Relaxed surfaces of AsLi2CuS4 (I-4)

Miller indices refer to the conventional cell with roughly a = 5.5 Å, c = 10.1 Å. A slab's termination, or an adsorbate's site, needn't be the most stable one. Unless it was free, the lattice is the bulk crystal's, which may come from another functional.

A (101) slab (6 As, 6 Cu, 12 Li and 24 S atoms), relaxed in r2SCAN with the first 18 atoms held:
48
Lattice="6.4211 0 0 -1.6205 10.0127 0 0 0 28.7568" pbc="T T F"
Li 4.021 4.229 11.942
Li 0 9.236 11.942
S 0.653 1.419 12.61
S 3.053 6.426 12.61
Li 4.831 0.762 13.16
Li 0.81 5.769 13.16
S 3.726 2.752 13.926
S -0.294 7.758 13.926
As 1.62 2.302 14.378
As 4.021 7.308 14.378
S 0.564 4.154 14.92
S 2.965 9.161 14.92
Cu 4.831 3.841 15.596
Cu 0.81 8.847 15.596
S 1.539 0.881 16.057
S 3.939 5.887 16.057
Li 5.641 0.374 16.815
Li 1.62 5.38 16.815
S -0.872 5.434 7.613
S 3.368 0.261 7.692
Li 3.106 8.358 8.144
Li 3.456 4.579 8.36
Li -0.362 9.885 8.652
S -0.227 1.696 9.02
S 2.142 6.467 9.124
As -0.033 6.138 9.421
As 4.145 1.173 9.496
S 3.004 2.981 10.036
S -1.084 8.056 9.969
Cu 0.825 2.718 10.744
Cu 3.206 7.7 10.76
S -0.114 4.77 11.159
S 2.332 9.749 11.181
S 4.645 2.576 17.486
S 0.714 7.635 17.526
Li 4.883 6.865 17.953
Li 2.445 1.866 18.113
S 1.299 3.877 18.704
S 3.88 8.83 18.914
As 5.622 3.438 19.279
As 1.679 8.517 19.323
S 4.561 5.334 19.81
Cu 2.364 5.325 19.93
Cu 0.171 0.405 19.967
S 2.353 0.362 20.011
Li -0.891 7.315 20.739
S 5.587 2.131 20.959
S 1.515 7.105 20.978

A (100) slab (8 As, 8 Cu, 16 Li and 32 S atoms), relaxed in r2SCAN:
64
Lattice="10.1622 0 0 0 11.104 0 0 0 25.1007" pbc="T T F"
S 9.137 9.953 6.919
S 8.467 4.756 7.146
S 1.203 6.793 7.142
S 1.59 1.194 7.227
As 10.009 5.678 8.34
Li 3.321 10.892 8.324
As 0.144 11.037 8.279
Li 8.001 2.777 8.374
Li 6.693 5.877 8.613
Li 8.02 8.872 8.656
Cu 2.271 7.868 8.772
Cu 2.094 2.636 8.859
S 4.097 7.005 9.635
S 1.495 9.764 9.614
S 9.027 1.111 9.672
S 1.031 4.335 9.695
S 3.866 1.69 9.775
S 8.796 6.926 9.784
S 6.196 9.776 9.886
S 6.603 3.924 9.998
Li 2.629 5.569 10.988
As 5.115 8.321 11.111
Cu 7.634 11.07 11.092
Li 2.651 0.085 11.195
Li 10.082 2.734 11.2
As 5.179 2.769 11.204
Cu 7.666 5.541 11.224
Li 0.077 8.408 11.234
S 6.436 1.425 12.418
S 3.826 4.003 12.409
S 6.36 7.008 12.374
S 3.787 9.487 12.445
S 8.869 9.932 12.645
S 1.282 1.302 12.717
S 8.91 4.31 12.68
S 1.357 6.892 12.672
Cu 2.584 2.772 13.866
As 0.099 5.548 13.884
Li 4.993 5.581 13.891
Li 7.729 8.226 13.892
Li 5.156 11.013 13.855
Cu 2.554 8.35 14.001
As 0.034 11.097 13.98
Li 7.71 2.748 14.101
S 1.525 4.392 15.09
S 1.111 9.64 15.207
S 3.714 1.388 15.309
S 8.945 6.622 15.315
S 6.108 3.98 15.393
S 3.947 7.207 15.422
S 9.179 1.312 15.455
S 6.577 9.659 15.469
Cu 7.171 5.678 16.231
Cu 7.353 0.448 16.316
Li 2.937 10.546 16.436
Li 1.614 2.442 16.48
Li 2.923 5.536 16.716
As 4.928 2.636 16.751
As 5.231 8.387 16.81
Li 8.42 8.542 16.751
S 6.288 1.523 17.948
S 3.387 3.559 17.948
S 6.686 7.132 17.857
S 4.065 9.472 18.172

A (101) slab (3 As, 3 Cu, 6 Li and 12 S atoms), relaxed in r2SCAN with the first 8 atoms held:
24
Lattice="5.552 0 0 -2.776 5.79 0 0 0 28.089" pbc="T T F"
S 1.214 5.765 11.942
Li 2.776 4.027 12.493
S 1.46 2.17 13.258
As 2.776 0.466 13.711
S -1.214 4.503 14.253
Cu 0 2.696 14.929
S 4.092 1.006 15.389
Li 2.776 4.925 16.147
S 3.936 2.792 7.05
Li -0.086 1.057 7.696
S 1.477 4.857 8.384
As 2.823 3.178 8.791
S 1.594 1.41 9.391
Cu 0.024 5.351 10.012
S -1.456 3.69 10.56
Li -0.002 1.823 11.177
S 1.116 3.09 16.883
Li 2.779 1.358 17.265
S -1.404 5.442 18.238
As -0.146 3.576 18.653
S 4.16 1.771 19.277
Cu 2.285 5.551 19.341
Li 1.869 1.694 19.961
S 1.124 3.987 20.406

A (112) slab (4 As, 4 Cu, 8 Li and 16 S atoms), relaxed in r2SCAN with the first 12 atoms held:
32
Lattice="6.4211 0 0 0 7.8517 0 0 0 26.4967" pbc="T T F"
As 1.62 0 11.016
Cu 4.831 1.963 11.016
Li 1.62 3.926 11.016
Li 4.831 5.889 11.016
S 1.539 7.779 13.213
S 4.674 2.137 13.283
S 4.585 5.715 13.398
S 1.326 3.998 13.488
Li 5.641 0 14.122
Li 2.431 1.963 14.122
As 5.641 3.926 14.122
Cu 2.431 5.889 14.122
S 3.282 2.081 6.992
S 6.193 4.015 7.11
S 3.08 5.629 7.091
Li 1.098 2.22 7.921
As 4.132 3.87 7.874
Li 3.804 7.782 8.024
Cu 1.132 5.363 8.151
S 3.975 3.852 10.089
S 0.611 6.075 10.146
S 0.56 1.776 10.238
S 3.736 0.063 10.424
S 5.577 3.84 16.339
S 2.211 6.076 16.369
S 2.221 1.819 16.518
Cu 0.039 1.801 16.64
S 5.304 7.813 16.582
Li 3.24 3.961 16.911
Li 0.06 5.935 17.322
As 3.201 7.82 17.371
S 3.063 7.649 19.414

A (001) slab (3 As, 3 Cu, 6 Li and 12 S atoms), relaxed in r2SCAN with the first 10 atoms held:
24
Lattice="5.552 0 0 0 5.552 0 0 0 29.3834" pbc="T T F"
Li 2.776 0 12.151
Cu 0 2.776 12.151
S 4.092 1.562 13.413
S 1.46 3.99 13.413
Li 0 0 14.692
As 2.776 2.776 14.692
S 1.562 1.46 15.97
S 3.99 4.092 15.97
Cu 2.776 0 17.232
Li 0 2.776 17.232
Li 0 2.776 7.711
S 4.169 1.09 8.318
S 1.383 4.462 8.318
As 0 0 9.591
Li 2.776 2.776 9.651
S 1.2 1.317 10.891
S 4.352 4.235 10.891
S 4.25 1.227 18.485
S 1.302 4.325 18.485
As 0 0 19.778
Li 2.776 2.776 19.8
S 1.329 1.151 21.116
S 4.223 4.401 21.116
Cu 0 2.776 21.294
